Relaxed point defects in HfLu3V4O12 (P21/m)

Each is one defect in a periodic cell, named by the atoms that it adds and removes. Nearby atoms may have rearranged, and its site needn't be the most stable one. Unless it was free, the lattice is the bulk crystal's, which may come from another functional.

One O vacancy (Hf4Lu12O47V16, net moment 36 μB), relaxed in r2SCAN:
79
Lattice="7.0349 0 7.5382 0.5759 7.6221 -7.4909 -0.5759 7.6221 7.4909" pbc="T T T"
O 0.809 7.122 -5.58
O 2.142 8.14 -3.363
O 0.443 5.743 -3.034
Lu 2.373 5.727 -2.046
O 4.509 7.079 -1.861
Lu 1.672 9.477 -1.654
O 3.599 9.506 -0.669
O 1.905 4.258 -0.493
O 1.905 7.152 -0.473
O 1.898 11.913 -0.462
V -0.001 3.793 -0.001
V 3.804 7.599 0.004
V 3.779 11.412 0.01
O 0.746 1.89 0.429
O 0.766 9.515 0.434
O 5.689 8.067 0.486
O 3.994 5.692 0.679
Lu 1.95 5.695 1.522
Lu 1.938 13.353 1.524
Lu 5.919 5.755 1.663
O 3.077 3.249 1.873
O 0.25 4.322 1.903
O 0.28 7.087 1.9
O 3.119 8.094 1.887
O 3.083 10.862 1.873
O 0.223 12.003 1.878
Lu 5.19 9.521 2.039
Hf 1.54 1.846 2.321
Hf 1.575 9.463 2.322
O 7.109 9.479 3.044
O 5.431 4.428 3.384
O 5.443 11.968 3.405
O 2.848 5.689 3.479
O 2.833 13.317 3.489
V 3.508 3.793 3.741
V -0.28 7.608 3.749
V 3.629 7.559 3.749
V 7.197 7.601 3.778
V 3.5 11.405 3.755
V 7.319 11.405 3.787
V 3.51 15.222 3.751
O 4.195 1.887 4.013
O 4.195 9.485 4.018
O 1.577 3.198 4.098
O 1.619 8.139 4.139
O 1.56 10.839 4.087
O -0.124 5.691 4.514
Hf 5.453 13.31 5.201
Hf 5.485 5.644 5.274
Lu 1.812 5.724 5.447
O 6.721 3.34 5.602
O 3.907 4.294 5.629
O 3.96 7.049 5.631
O 6.742 8.087 5.624
O 6.783 10.849 5.626
O 3.935 11.925 5.636
Lu 1.098 9.523 5.843
Lu 5.072 1.91 5.982
Lu 5.07 9.498 5.984
O 3.027 9.493 6.816
O 1.33 7.143 7.026
O 6.31 5.706 7.137
O 6.252 13.327 7.085
V 3.224 7.593 7.499
V 7.03 7.627 7.541
V 3.223 11.406 7.499
V 7.028 11.422 7.529
V 7.022 15.227 7.515
O 5.114 3.335 7.966
O 5.111 8.049 8.001
O 5.12 10.921 7.966
O 3.421 5.693 8.19
Lu 5.353 5.701 9.172
O 2.502 8.104 9.366
Lu 4.647 9.503 9.541
O 6.573 9.519 10.498
O 4.877 7.037 10.905
V 6.73 11.437 11.238
O 6.216 8.191 13.117
